Relaxed structures from a DFT study of these cases:
- a Si dangling bond (backed by three Si, a centre of the Pb family) with added H near the interface of Si2N2O on Si(001)
- a Si dangling bond (backed by three Si, a centre of the Pb family) near the interface of Si2N2O on Si(001)

They can include metastable forms and reference structures, such as a clean host or a free molecule. Learned potentials proposed many of the starting structures, and made any amorphous part.

A periodic cell (H9N50O25Si161, net moment 1 μB), relaxed in r2SCAN:
245
Lattice="11.5491 0 0 0 11.5491 0 -0.0578 0.2343 28.0609" pbc="T T T"
O 7.358 7.474 0.104
N 11.322 0.228 0.166
N 3.497 3.328 0.358
Si 9.489 3.907 0.717
Si 6.538 11.477 0.67
Si 1.377 0.327 0.889
Si 5.098 3.694 0.918
Si 5.893 7.625 0.867
Si 1.361 7.763 0.909
Si 9.697 0.091 0.981
Si 10.475 7.801 0.989
Si 2.072 4.018 1.14
Si 1.894 9.804 2.034
Si 5.813 1.799 2.094
Si 9.619 5.865 2.076
Si 5.96 9.639 2.095
Si 9.52 2.055 2.243
Si 5.584 5.702 2.182
Si 9.753 9.668 2.248
Si 1.666 2.078 2.404
Si 1.919 5.975 2.363
Si 7.641 5.806 3.442
Si 3.895 9.75 3.369
Si 3.804 1.9 3.464
Si 7.619 1.979 3.582
Si 11.469 5.768 3.593
Si 7.783 9.611 3.565
Si 0.089 9.741 3.612
Si 11.354 2.032 3.733
Si 3.824 5.92 3.685
Si 3.831 3.859 4.843
Si 7.665 3.926 4.887
Si 7.677 7.697 4.907
Si 11.53 7.758 4.912
Si 3.863 7.891 4.906
Si 3.824 11.586 4.877
Si 7.693 11.574 4.906
Si 11.506 0.068 5.008
Si 11.471 3.936 5.038
Si 5.751 0.055 6.249
Si 1.933 3.87 6.243
Si 5.73 3.922 6.228
Si 1.921 0.061 6.289
Si 9.535 3.926 6.326
Si 9.6 7.74 6.287
Si 1.923 7.774 6.261
Si 5.761 7.797 6.29
Si 9.572 11.59 6.33
Si 1.919 1.987 7.643
Si 5.756 2.005 7.6
Si 1.954 5.799 7.573
Si 5.717 5.826 7.605
Si 1.892 9.687 7.649
Si 9.576 1.989 7.663
Si 9.581 5.83 7.676
Si 5.755 9.72 7.656
Si 9.571 9.667 7.675
Si 0.027 5.758 8.933
Si 3.843 2.021 8.986
Si 7.651 2.01 9.01
Si 11.528 1.991 8.992
Si 3.817 5.808 9.001
Si 7.631 5.816 8.997
Si 3.824 9.709 9.016
Si 7.654 9.732 9.046
Si 11.519 9.681 9.017
Si 0.04 7.671 10.255
Si 3.807 7.746 10.323
Si 7.578 7.752 10.307
Si -0.014 0.086 10.364
Si 3.833 0.124 10.359
Si 7.653 0.124 10.405
Si -0.005 3.892 10.392
Si 3.815 3.902 10.41
Si 7.66 3.909 10.411
Si 9.583 7.343 11.373
Si 1.914 0.175 11.723
Si 9.611 0.199 11.713
Si 5.696 7.715 11.707
Si 1.901 7.757 11.696
Si 5.723 0.133 11.769
Si 1.894 3.897 11.808
Si 5.731 3.879 11.785
Si 9.612 3.906 11.76
H 9.953 8.789 12.123
Si 1.907 9.752 12.948
Si 5.684 9.676 12.968
Si 5.74 5.808 13.115
Si 9.571 5.82 13.101
Si 1.921 5.871 13.113
Si 9.63 9.933 13.139
Si 9.664 2.022 13.19
Si 1.893 2.006 13.265
Si 5.721 2.014 13.256
Si 7.632 9.517 14.216
Si 3.774 9.703 14.34
Si 11.503 6.015 14.4
Si 0.059 9.887 14.351
Si 7.735 1.939 14.528
Si 3.848 5.806 14.513
Si 7.66 5.77 14.485
Si 3.793 1.994 14.712
Si -0.022 2.065 14.703
Si 7.664 11.364 15.593
Si 3.778 7.81 15.723
Si -0.017 8.016 15.677
Si 7.602 7.739 15.752
Si 7.82 3.883 15.915
Si 0.007 4.21 15.859
Si 3.804 11.45 15.911
Si 11.464 11.546 15.991
Si 3.808 4.011 16.091
Si 9.562 8.232 16.915
Si 5.851 10.703 16.905
Si 1.86 7.88 17.09
Si 5.649 8.187 17.07
Si 5.895 3.677 17.235
Si 9.372 11.129 17.174
Si 9.741 4.425 17.327
Si 1.806 4.656 17.334
Si 1.845 11.125 17.277
O 9.272 1.022 17.999
N 1.695 6.316 18.036
N 1.914 9.459 17.989
N 9.106 9.599 18.059
N 6.084 2.205 18.275
H 10.089 3.357 18.289
O 5.32 7.279 18.439
O 1.506 3.516 18.499
Si 9.775 6.588 18.469
N 1.948 0.673 18.622
N 6.311 4.705 18.629
Si 6.16 0.507 18.735
N 8.263 7.161 19.092
Si 1.742 2.218 19.431
Si 5.505 5.988 19.43
Si 8.852 1.471 19.489
Si 6.647 3.278 19.513
Si 8.304 8.855 19.484
N 11.025 7.054 19.648
N 4.864 11.218 19.611
Si 3.326 0.354 19.729
Si 1.119 6.564 19.689
Si 1.661 9.464 19.693
N 7.504 0.488 19.881
H 7.916 6.679 19.917
O 6.82 9.392 19.933
N 3.386 2.062 19.98
N 8.247 3.029 19.972
N 4.111 5.147 20.005
O 0.081 9.664 20.032
N 2.11 7.919 20.347
O 10.133 1.178 20.439
N 2.525 10.635 20.615
Si 4.127 3.425 20.677
Si 10.851 8.409 20.727
N 1.34 5.32 20.788
O 6.278 6.482 20.836
Si 5.517 10.015 20.754
N 0.816 2.495 20.943
O 5.721 3.139 20.857
N 9.231 8.791 20.948
Si 2.999 5.482 21.25
N 4.731 8.594 21.438
Si 7.498 0.343 21.596
Si 10.852 2.072 21.592
Si 8.439 3.274 21.69
O 10.052 3.502 21.788
Si 1.343 3.909 21.792
Si 3.079 8.136 21.817
N 3.06 3.888 21.884
N 6.032 11.14 21.993
H 7.702 4.448 22.134
Si 5.912 7.456 22.114
O -0.018 8.202 22.191
Si 2.422 10.783 22.288
N 8.72 10.984 22.337
N 8.043 1.777 22.492
N 3.052 6.588 22.526
Si 8.687 9.3 22.487
O 3.613 0.19 22.718
N 7.167 8.487 22.751
O 1.073 11.425 22.848
N 2.597 9.265 22.997
Si 5.133 0.329 23.221
N 10.754 1.428 23.215
Si 9.141 0.721 23.412
N 5.17 2.041 23.385
H 6.049 2.538 23.429
N 0.806 4.264 23.44
N 5.38 6.389 23.468
H 6.779 8.836 23.629
Si 11.1 8.078 23.751
Si 0.813 1.089 23.893
O 7.944 6.067 23.864
N 10.531 6.501 23.936
N 9.734 9.129 23.918
N 2.2 2.127 23.96
Si 3.774 5.977 23.998
Si 3.874 2.609 24.305
N 3.495 4.317 24.448
Si 11.315 5.104 24.425
Si 6.525 5.966 24.614
Si 1.888 3.68 24.674
Si 2.195 9.365 24.653
Si 9.207 5.945 24.821
N 5.399 11.353 24.815
N 0.879 8.221 24.851
N 8.517 11.566 24.903
N 9.868 4.354 25.012
H 1.783 10.703 24.956
H 5.211 10.406 25.118
O 6.549 4.462 25.22
Si 9.202 10.036 25.283
N 3.208 6.789 25.413
O 0.562 0.718 25.454
O 3.455 9.302 25.747
O 6.432 7.106 25.782
N 0.668 5.535 25.875
Si 1.51 6.985 25.879
N 4.122 2.072 25.971
Si 5.409 0.966 26.073
N 6.854 1.949 26.144
O 8.072 9.19 26.108
O 8.917 6.685 26.241
N 9.786 1.74 26.32
N 1.626 3.239 26.338
O 10.411 10.491 26.282
Si 8.251 0.979 26.367
Si 9.755 3.434 26.442
Si 10.972 0.48 26.543
Si 6.868 3.618 26.596
Si 7.699 7.703 26.607
Si 3.55 7.946 26.657
Si 2.935 2.429 27.146
Si 0.791 4.42 27.26
N 8.362 3.882 27.361
N 1.988 7.671 27.395
O 5.441 11.644 27.457
O 5.772 4.233 27.572
H 10.018 8.183 27.637
N 10.781 3.983 27.693
O 4.717 8.022 27.734
O 2.402 1.006 27.783
N 8.138 0.279 27.999

A periodic cell (H9N50O25Si161, net moment 1 μB), relaxed in r2SCAN:
245
Lattice="11.5491 0 0 0 11.5491 0 -0.0578 0.2343 28.0609" pbc="T T T"
O 7.353 7.475 0.11
N 11.316 0.233 0.173
N 3.487 3.341 0.355
Si 9.481 3.913 0.716
Si 6.525 11.482 0.67
Si 1.371 0.337 0.895
Si 5.088 3.704 0.913
Si 5.886 7.631 0.868
Si 1.355 7.771 0.909
Si 9.689 0.1 0.986
Si 10.468 7.811 0.99
Si 2.062 4.028 1.138
Si 1.887 9.811 2.039
Si 5.793 1.811 2.086
Si 9.61 5.873 2.075
Si 5.951 9.646 2.097
Si 9.51 2.066 2.246
Si 5.572 5.711 2.182
Si 9.745 9.677 2.251
Si 1.657 2.092 2.409
Si 1.909 5.984 2.365
Si 7.628 5.818 3.438
Si 3.886 9.76 3.376
Si 3.793 1.922 3.476
Si 7.595 1.993 3.565
Si 11.459 5.779 3.595
Si 7.772 9.623 3.566
Si 0.08 9.752 3.615
Si 11.345 2.047 3.736
Si 3.814 5.931 3.687
Si 7.67 0.047 4.888
Si 3.813 0.052 4.878
Si 3.817 3.883 4.863
Si 7.641 3.932 4.872
Si 7.665 7.707 4.905
Si 11.515 7.769 4.912
Si 3.854 7.9 4.911
Si 11.493 0.082 5.008
Si 11.457 3.95 5.044
Si 5.74 0.068 6.249
Si 5.726 3.939 6.243
Si 1.911 0.082 6.288
Si 9.543 0.068 6.307
Si 1.913 3.899 6.265
Si 9.505 3.922 6.306
Si 1.909 7.791 6.264
Si 5.754 7.806 6.299
Si 9.584 7.753 6.288
Si 5.753 2.014 7.606
Si 1.929 5.834 7.603
Si 5.716 5.842 7.634
Si 1.892 9.705 7.643
Si 9.535 9.7 7.648
Si 1.913 2.004 7.651
Si 9.568 2.002 7.661
Si 9.54 5.823 7.651
Si 5.746 9.731 7.66
Si 11.512 5.752 8.913
Si 3.841 2.028 8.993
Si 7.648 2.011 9.013
Si 11.522 2.012 8.995
Si 3.804 5.812 9.015
Si 7.63 5.834 9.026
Si 3.814 9.727 9.02
Si 11.49 9.758 8.952
Si 7.641 9.728 9.053
Si 11.191 7.738 10.042
Si 3.872 7.758 10.314
Si -0.021 0.107 10.368
Si 3.841 0.133 10.37
Si 7.655 0.124 10.407
Si -0.005 3.909 10.406
Si 3.82 3.906 10.423
Si 7.656 3.905 10.413
Si 7.607 7.767 10.356
H 0.897 7.636 11.079
Si 9.538 7.734 11.642
Si 9.611 0.113 11.728
Si 1.918 0.173 11.723
Si 5.719 7.729 11.724
Si 5.731 0.133 11.78
Si 1.903 3.905 11.822
Si 5.737 3.883 11.802
Si 9.61 3.894 11.762
Si 2.246 7.758 11.947
Si 9.636 9.662 12.945
Si 5.704 9.683 12.997
Si 1.943 9.793 13.014
Si 5.762 5.814 13.13
Si 9.595 5.858 13.057
Si 9.663 1.986 13.183
Si 1.986 5.825 13.202
Si 1.9 2.001 13.271
Si 5.728 2.014 13.266
Si 7.682 9.546 14.21
Si 0.005 9.823 14.289
Si 11.51 5.999 14.397
Si 3.809 9.722 14.384
Si 7.743 1.942 14.537
Si 7.7 5.777 14.477
Si 3.902 5.777 14.573
Si -0.025 2.043 14.696
Si 3.803 1.99 14.725
Si 7.675 11.369 15.602
Si 3.797 7.807 15.74
Si 7.613 7.752 15.738
Si -0.006 7.998 15.679
Si 7.833 3.89 15.916
Si 0.012 4.193 15.857
Si 3.826 11.461 15.95
Si 11.45 11.496 15.948
Si 3.831 3.986 16.13
Si 9.569 8.222 16.917
Si 5.872 10.694 16.916
Si 1.871 7.869 17.093
Si 5.668 8.179 17.079
Si 5.914 3.663 17.248
Si 9.379 11.121 17.178
Si 9.749 4.418 17.332
Si 1.809 4.644 17.34
Si 1.84 11.111 17.267
O 9.3 1.009 18.014
N 1.698 6.306 18.038
N 1.914 9.45 17.987
N 9.114 9.591 18.062
N 6.108 2.192 18.282
H 10.091 3.348 18.294
O 5.335 7.267 18.445
O 1.49 3.509 18.503
Si 9.778 6.581 18.473
N 1.934 0.664 18.614
N 6.325 4.693 18.641
Si 6.174 0.496 18.741
N 8.268 7.155 19.098
Si 1.733 2.208 19.429
Si 5.515 5.977 19.436
Si 8.864 1.459 19.499
Si 6.658 3.265 19.524
Si 8.308 8.85 19.487
N 4.867 11.216 19.614
Si 3.325 0.347 19.716
Si 1.123 6.558 19.691
N 11.028 7.047 19.653
Si 1.661 9.458 19.691
N 7.515 0.477 19.889
H 7.923 6.675 19.924
O 6.823 9.387 19.937
N 3.382 2.056 19.966
N 8.258 3.018 19.984
N 4.118 5.138 20.007
O 0.082 9.658 20.033
N 2.112 7.914 20.346
O 10.138 1.166 20.457
N 2.525 10.632 20.609
Si 4.127 3.414 20.672
Si 10.852 8.405 20.729
N 1.346 5.313 20.789
O 6.282 6.474 20.844
Si 5.519 10.011 20.756
N 0.817 2.487 20.949
O 5.72 3.121 20.859
N 9.233 8.787 20.953
Si 3.005 5.473 21.251
N 4.733 8.59 21.439
Si 7.502 0.337 21.604
Si 10.856 2.066 21.604
Si 8.444 3.267 21.7
O 10.057 3.495 21.801
Si 1.346 3.902 21.793
Si 3.08 8.131 21.815
N 3.064 3.878 21.884
N 6.034 11.136 21.997
H 7.704 4.441 22.14
Si 5.913 7.453 22.118
O -0.016 8.201 22.194
Si 2.422 10.782 22.282
N 8.723 10.979 22.347
N 8.044 1.772 22.503
N 3.054 6.583 22.526
Si 8.688 9.295 22.492
O 3.613 0.191 22.71
N 7.168 8.484 22.755
O 1.074 11.423 22.848
N 2.598 9.264 22.994
Si 5.131 0.327 23.22
N 10.756 1.422 23.227
Si 9.141 0.716 23.421
N 5.17 2.038 23.391
H 6.049 2.536 23.431
N 0.807 4.262 23.441
N 5.379 6.389 23.474
H 6.777 8.837 23.631
Si 11.099 8.077 23.753
Si 0.814 1.081 23.901
O 7.942 6.066 23.869
N 10.529 6.5 23.937
N 9.734 9.125 23.925
N 2.199 2.123 23.966
Si 3.772 5.975 24
Si 3.873 2.608 24.307
Si 11.313 5.102 24.425
N 3.492 4.316 24.45
Si 6.523 5.964 24.618
Si 2.195 9.365 24.648
Si 1.886 3.676 24.674
Si 9.207 5.945 24.825
N 5.391 11.351 24.815
N 0.879 8.222 24.852
N 8.513 11.563 24.911
N 9.867 4.353 25.014
H 1.785 10.702 24.954
H 5.204 10.404 25.119
O 6.545 4.457 25.217
Si 9.2 10.032 25.29
N 3.205 6.787 25.417
O 0.562 0.713 25.463
O 3.455 9.3 25.743
O 6.431 7.098 25.79
N 0.661 5.539 25.878
Si 1.507 6.987 25.881
N 4.118 2.074 25.976
Si 5.403 0.965 26.073
N 6.848 1.948 26.148
O 8.069 9.187 26.114
O 8.917 6.684 26.245
N 9.781 1.738 26.324
N 1.618 3.241 26.338
O 10.406 10.489 26.291
Si 8.245 0.978 26.372
Si 9.75 3.433 26.443
Si 10.968 0.479 26.549
Si 6.862 3.617 26.596
Si 7.697 7.699 26.612
Si 3.547 7.948 26.656
Si 2.929 2.435 27.147
Si 0.783 4.424 27.259
N 8.356 3.883 27.36
N 1.985 7.676 27.397
O 5.434 11.639 27.454
O 5.768 4.241 27.569
H 10.009 8.192 27.639
N 10.774 3.984 27.695
O 4.714 8.03 27.733
O 2.397 1.014 27.792
N 8.129 0.284 28.006

A periodic cell (H9N50O25Si161, charge -1), relaxed in r2SCAN:
245
Lattice="11.5491 0 0 0 11.5491 0 -0.0578 0.2343 28.0609" pbc="T T T"
O 7.353 7.477 0.102
N 11.32 0.231 0.169
N 3.495 3.335 0.355
Si 9.482 3.912 0.717
Si 6.531 11.482 0.677
Si 1.377 0.331 0.897
Si 5.098 3.699 0.917
Si 5.889 7.629 0.87
Si 1.359 7.767 0.913
Si 9.693 0.096 0.988
Si 10.471 7.806 0.994
Si 2.069 4.02 1.143
Si 1.893 9.807 2.042
Si 5.813 1.813 2.101
Si 9.614 5.866 2.075
Si 5.958 9.643 2.102
Si 9.512 2.065 2.245
Si 5.583 5.705 2.182
Si 9.747 9.673 2.254
Si 1.666 2.084 2.415
Si 1.916 5.978 2.368
Si 7.638 5.816 3.446
Si 3.894 9.757 3.382
Si 3.807 1.917 3.483
Si 7.618 1.983 3.593
Si 11.46 5.771 3.593
Si 7.778 9.617 3.579
Si 0.084 9.747 3.617
Si 11.346 2.046 3.734
Si 3.826 5.927 3.688
Si 3.837 0.049 4.885
Si 3.833 3.881 4.869
Si 7.67 3.936 4.891
Si 7.658 7.702 4.923
Si 11.515 7.758 4.91
Si 3.873 7.891 4.914
Si 7.678 11.58 4.923
Si 11.493 0.083 5.004
Si 11.473 3.946 5.049
Si 5.746 3.936 6.248
Si 1.915 7.777 6.239
Si 1.916 0.078 6.264
Si 1.928 3.893 6.274
Si 9.538 3.935 6.337
Si 5.758 7.838 6.329
Si 9.586 7.756 6.298
Si 5.746 11.571 6.287
Si 9.564 11.588 6.336
Si 5.763 2.002 7.6
Si 1.941 5.832 7.61
Si 5.736 5.847 7.626
Si 1.848 9.696 7.582
Si 1.925 1.989 7.65
Si 9.58 1.992 7.665
Si 9.584 5.842 7.688
Si 5.617 9.72 7.749
Si 9.545 9.676 7.699
Si -0.019 1.998 8.996
Si 3.859 2.034 8.992
Si 7.655 2.002 9.014
Si 0.01 5.805 8.981
Si 3.833 5.807 9.011
Si 7.646 5.837 9.027
Si 7.6 9.72 9.028
Si 11.526 9.693 9
Si 3.542 9.719 9.21
H 2.182 9.732 10.161
Si 0.024 7.732 10.313
Si 0.002 0.087 10.355
Si 7.67 0.107 10.4
Si 3.867 0.18 10.396
Si 0 3.9 10.394
Si 3.814 3.906 10.415
Si 7.663 3.902 10.41
Si 3.852 7.703 10.359
Si 7.654 7.775 10.352
Si 9.628 7.729 11.622
Si 9.628 0.106 11.713
Si 1.928 0.172 11.725
Si 5.746 7.712 11.716
Si 1.933 7.757 11.693
Si 5.753 0.144 11.782
Si 1.894 3.9 11.821
Si 5.735 3.883 11.793
Si 9.616 3.893 11.76
Si 1.92 9.744 12.942
Si 9.637 9.656 12.939
Si 5.701 9.678 12.981
Si 5.759 5.812 13.127
Si 1.918 5.874 13.118
Si 9.581 5.862 13.054
Si 9.663 1.979 13.174
Si 1.886 1.998 13.266
Si 5.733 2.018 13.267
Si 7.677 9.544 14.197
Si 3.777 9.7 14.338
Si 0.015 9.825 14.273
Si 11.493 5.984 14.394
Si 7.746 1.944 14.534
Si 3.851 5.8 14.508
Si 7.69 5.771 14.477
Si -0.031 2.046 14.695
Si 3.791 1.993 14.709
Si 7.667 11.367 15.591
Si 3.783 7.804 15.717
Si 7.606 7.751 15.729
Si -0.017 7.997 15.662
Si 7.836 3.887 15.916
Si -0.002 4.189 15.858
Si 3.803 11.447 15.907
Si 11.442 11.494 15.936
Si 3.813 4.007 16.089
Si 9.563 8.221 16.907
Si 5.852 10.694 16.891
Si 1.859 7.869 17.076
Si 5.655 8.178 17.059
Si 5.901 3.674 17.224
Si 9.372 11.12 17.164
Si 9.745 4.417 17.339
Si 1.802 4.646 17.324
Si 1.831 11.11 17.25
O 9.292 1.011 18.003
N 1.692 6.307 18.031
N 1.909 9.45 17.979
N 9.107 9.591 18.057
N 6.087 2.196 18.266
H 10.089 3.358 18.313
O 5.323 7.272 18.436
O 1.497 3.513 18.498
Si 9.771 6.583 18.464
N 1.934 0.664 18.603
N 6.311 4.697 18.629
Si 6.16 0.496 18.72
N 8.263 7.154 19.1
Si 1.73 2.208 19.418
Si 5.505 5.981 19.423
Si 8.852 1.462 19.484
Si 6.643 3.266 19.506
Si 8.303 8.851 19.477
N 11.023 7.05 19.647
N 4.86 11.215 19.605
Si 3.319 0.346 19.707
Si 1.117 6.558 19.679
Si 1.658 9.458 19.68
N 7.502 0.479 19.875
H 7.925 6.677 19.93
O 6.819 9.387 19.937
N 3.374 2.053 19.967
N 8.242 3.018 19.972
N 4.109 5.141 20
O 0.081 9.661 20.031
N 2.108 7.914 20.34
O 10.124 1.17 20.447
N 2.521 10.632 20.604
Si 4.118 3.415 20.664
Si 10.849 8.405 20.721
Si 5.513 10.014 20.747
O 5.711 3.124 20.848
N 1.337 5.317 20.785
O 6.27 6.475 20.836
N 0.808 2.49 20.939
N 9.23 8.791 20.946
Si 2.997 5.475 21.244
N 4.727 8.593 21.435
Si 7.494 0.339 21.59
Si 10.846 2.069 21.592
Si 8.431 3.268 21.685
O 10.044 3.498 21.79
Si 1.339 3.904 21.784
Si 3.074 8.132 21.808
N 3.056 3.88 21.877
N 6.027 11.137 21.989
H 7.693 4.441 22.128
Si 5.907 7.454 22.109
O -0.021 8.199 22.188
Si 2.417 10.781 22.277
N 8.714 10.981 22.338
N 8.035 1.773 22.492
N 3.051 6.584 22.52
Si 8.684 9.297 22.483
N 7.167 8.479 22.749
O 3.608 11.733 22.718
O 1.069 11.424 22.842
N 2.59 9.262 22.988
Si 5.128 0.325 23.217
N 10.749 1.425 23.216
Si 9.133 0.719 23.412
N 5.164 2.037 23.384
H 6.043 2.535 23.421
N 0.802 4.262 23.435
N 5.377 6.391 23.468
H 6.79 8.809 23.639
Si 11.097 8.076 23.747
Si 0.808 1.085 23.893
O 7.941 6.063 23.862
N 10.528 6.5 23.933
N 9.732 9.128 23.916
N 2.195 2.124 23.96
Si 3.77 5.976 23.994
Si 3.869 2.606 24.303
N 3.49 4.315 24.443
Si 11.313 5.102 24.422
Si 6.522 5.965 24.612
Si 2.192 9.362 24.644
Si 1.883 3.678 24.672
Si 9.205 5.942 24.82
N 0.876 8.219 24.848
N 5.397 11.353 24.814
H 1.78 10.699 24.949
N 8.512 11.566 24.905
N 9.867 4.352 25.01
H 5.217 10.405 25.117
O 6.543 4.46 25.215
Si 9.2 10.036 25.282
N 3.205 6.788 25.411
O 0.558 0.714 25.454
O 3.453 9.299 25.738
O 6.432 7.104 25.779
N 0.665 5.534 25.873
Si 1.508 6.985 25.879
N 4.118 2.072 25.97
Si 5.406 0.967 26.073
N 6.851 1.949 26.14
O 8.07 9.188 26.104
O 8.915 6.685 26.238
N 9.783 1.739 26.319
N 1.623 3.24 26.336
O 10.408 10.491 26.282
Si 8.247 0.979 26.371
Si 9.751 3.434 26.442
Si 10.97 0.48 26.547
Si 6.864 3.618 26.593
Si 7.697 7.702 26.607
Si 3.546 7.947 26.655
Si 2.933 2.433 27.148
Si 0.788 4.42 27.262
N 8.358 3.885 27.354
N 1.985 7.673 27.394
O 5.438 11.648 27.458
O 5.766 4.234 27.565
H 10.016 8.184 27.64
N 10.776 3.984 27.69
O 4.717 8.027 27.729
O 2.398 1.011 27.786
N 8.133 0.284 28.001

A periodic cell (H9N50O25Si161, net moment 1 μB), relaxed in r2SCAN:
245
Lattice="11.5491 0 0 0 11.5491 0 -0.0578 0.2343 28.0609" pbc="T T T"
O 7.358 7.469 0.105
N 11.32 0.223 0.169
N 3.493 3.317 0.356
Si 9.487 3.9 0.714
Si 6.533 11.47 0.669
Si 1.377 0.321 0.891
Si 5.096 3.681 0.907
Si 5.892 7.616 0.864
Si 1.362 7.756 0.909
Si 9.695 0.086 0.983
Si 10.477 7.794 0.989
Si 2.069 4.009 1.138
Si 1.895 9.796 2.035
Si 5.811 1.795 2.097
Si 9.621 5.854 2.072
Si 5.959 9.631 2.092
Si 9.521 2.051 2.246
Si 5.588 5.68 2.162
Si 9.752 9.66 2.246
Si 1.669 2.073 2.41
Si 1.921 5.966 2.362
Si 7.634 5.785 3.423
Si 3.898 9.741 3.368
Si 3.806 1.9 3.478
Si 7.619 1.972 3.584
Si 11.471 5.756 3.59
Si 7.781 9.6 3.562
Si 0.089 9.729 3.609
Si 11.355 2.027 3.737
Si 3.837 5.898 3.667
Si 3.834 3.862 4.862
Si 7.666 3.92 4.889
Si 7.664 7.67 4.882
Si 11.531 7.745 4.907
Si 3.884 7.864 4.882
Si 3.829 11.577 4.878
Si 7.693 11.565 4.904
Si 11.508 0.058 5.004
Si 11.473 3.931 5.047
Si 5.741 3.927 6.246
Si 1.946 7.741 6.229
Si 1.922 0.059 6.284
Si 5.755 0.051 6.254
Si 1.929 3.876 6.266
Si 9.536 3.916 6.332
Si 9.58 7.703 6.259
Si 5.767 7.79 6.294
Si 9.575 11.582 6.326
Si 1.932 1.979 7.649
Si 5.76 2.002 7.608
Si 1.941 5.809 7.608
Si 5.733 5.832 7.634
Si 9.513 9.626 7.617
Si 1.948 9.651 7.588
Si 9.57 1.976 7.665
Si 9.581 5.821 7.686
Si 5.756 9.715 7.661
Si 11.519 9.339 8.756
Si -0.019 2.049 8.973
Si 3.85 2.026 8.998
Si 7.652 2.006 9.019
Si 0.008 5.764 8.975
Si 3.823 5.811 9.013
Si 7.646 5.824 9.026
Si 3.825 9.712 9.027
Si 7.65 9.714 9.059
H 0.007 10.608 9.772
Si 0.002 7.643 10.331
Si 3.826 7.751 10.332
Si 3.838 0.133 10.371
Si 7.657 0.121 10.409
Si -0.001 3.897 10.411
Si 3.82 3.907 10.425
Si 7.66 3.903 10.422
Si 7.639 7.756 10.358
Si -0.014 0.445 10.627
Si 9.607 7.741 11.635
Si 5.719 7.729 11.714
Si 1.92 7.775 11.692
Si 5.728 0.136 11.783
Si 1.972 0.226 11.805
Si 9.56 0.154 11.801
Si 1.9 3.909 11.826
Si 5.734 3.886 11.803
Si 9.61 3.902 11.772
Si 5.695 9.682 12.992
Si 9.63 9.665 12.954
Si 1.901 9.758 12.959
Si 5.748 5.822 13.125
Si 1.924 5.889 13.12
Si 9.574 5.873 13.062
Si 9.633 2.021 13.228
Si 1.92 2.043 13.319
Si 5.721 2.022 13.274
Si 7.668 9.555 14.213
Si 3.772 9.713 14.346
Si 0.001 9.839 14.29
Si 11.494 6.002 14.394
Si 3.853 5.816 14.521
Si 7.679 5.79 14.478
Si 7.718 1.966 14.571
Si -0.03 2.056 14.713
Si 3.81 2.017 14.757
Si 7.659 11.38 15.606
Si 3.78 7.82 15.729
Si 7.601 7.763 15.741
Si -0.018 8.007 15.672
Si 7.816 3.916 15.929
Si 0.003 4.205 15.862
Si 3.802 11.455 15.924
Si 11.439 11.506 15.952
Si 3.819 4.034 16.115
Si 9.561 8.232 16.915
Si 5.848 10.701 16.907
Si 1.857 7.878 17.089
Si 5.653 8.188 17.074
Si 5.9 3.697 17.248
Si 9.367 11.129 17.176
Si 9.741 4.432 17.334
Si 1.802 4.658 17.337
Si 1.828 11.116 17.264
O 9.29 1.021 18.008
N 1.689 6.317 18.037
N 1.904 9.456 17.987
N 9.105 9.599 18.061
N 6.088 2.212 18.275
H 10.081 3.362 18.295
O 5.318 7.277 18.442
O 1.493 3.517 18.498
Si 9.771 6.591 18.47
N 1.93 0.671 18.609
N 6.319 4.71 18.648
Si 6.156 0.511 18.732
N 8.26 7.162 19.094
Si 1.728 2.215 19.424
Si 5.504 5.99 19.438
Si 8.854 1.469 19.493
Si 6.648 3.276 19.522
Si 8.3 8.856 19.484
N 4.858 11.223 19.61
Si 3.316 0.352 19.716
Si 1.115 6.565 19.69
N 11.021 7.053 19.651
Si 1.654 9.463 19.691
N 7.501 0.487 19.879
H 7.915 6.68 19.919
O 6.816 9.393 19.933
N 3.375 2.061 19.966
N 8.248 3.026 19.98
N 4.109 5.146 20.006
O 0.075 9.664 20.035
N 2.106 7.919 20.346
O 10.127 1.173 20.451
N 2.518 10.637 20.609
Si 4.12 3.42 20.67
Si 10.845 8.409 20.728
N 1.337 5.319 20.788
O 6.275 6.486 20.843
Si 5.512 10.017 20.751
N 0.809 2.493 20.941
O 5.712 3.128 20.858
N 9.225 8.789 20.951
Si 2.997 5.478 21.249
N 4.726 8.596 21.439
Si 7.496 0.341 21.596
Si 10.849 2.07 21.598
Si 8.437 3.271 21.696
O 10.049 3.5 21.798
Si 1.339 3.906 21.789
Si 3.075 8.134 21.814
N 3.055 3.883 21.881
N 6.029 11.139 21.99
H 7.696 4.443 22.139
Si 5.907 7.46 22.118
O -0.021 8.2 22.191
Si 2.418 10.782 22.283
N 8.717 10.981 22.339
N 8.039 1.774 22.497
N 3.05 6.586 22.525
Si 8.683 9.298 22.489
O 3.61 11.736 22.716
N 7.162 8.491 22.756
O 1.069 11.422 22.847
N 2.591 9.264 22.994
Si 5.13 0.324 23.219
N 10.752 1.424 23.221
Si 9.137 0.717 23.414
N 5.169 2.035 23.387
H 6.047 2.535 23.422
N 0.804 4.261 23.439
N 5.377 6.39 23.471
H 6.77 8.85 23.628
Si 11.098 8.074 23.751
Si 0.81 1.084 23.895
O 7.943 6.068 23.863
N 10.53 6.497 23.936
N 9.733 9.124 23.919
N 2.197 2.122 23.96
Si 3.771 5.973 23.996
Si 3.872 2.604 24.303
N 3.493 4.313 24.446
Si 11.313 5.099 24.425
Si 6.524 5.963 24.613
Si 2.192 9.362 24.649
Si 1.887 3.675 24.67
Si 9.206 5.941 24.82
N 5.396 11.345 24.813
N 0.877 8.217 24.851
N 8.515 11.56 24.906
N 9.866 4.349 25.011
H 1.78 10.698 24.958
H 5.197 10.4 25.116
O 6.553 4.457 25.213
Si 9.202 10.03 25.285
N 3.205 6.783 25.413
O 0.562 0.713 25.457
O 3.454 9.296 25.743
O 6.431 7.097 25.786
N 0.663 5.531 25.877
Si 1.508 6.981 25.879
N 4.119 2.065 25.969
Si 5.407 0.961 26.069
N 6.853 1.942 26.139
O 8.072 9.184 26.111
O 8.916 6.679 26.241
N 9.784 1.733 26.322
N 1.623 3.234 26.335
O 10.409 10.486 26.286
Si 8.249 0.972 26.368
Si 9.752 3.428 26.44
Si 10.971 0.474 26.545
Si 6.868 3.61 26.588
Si 7.699 7.697 26.607
Si 3.548 7.941 26.654
Si 2.931 2.422 27.142
Si 0.788 4.414 27.258
N 8.359 3.875 27.359
N 1.987 7.668 27.395
O 5.439 11.641 27.456
O 5.763 4.217 27.558
H 10.021 8.173 27.637
N 10.778 3.975 27.691
O 4.716 8.019 27.732
O 2.397 1 27.783
N 8.135 0.276 28.002
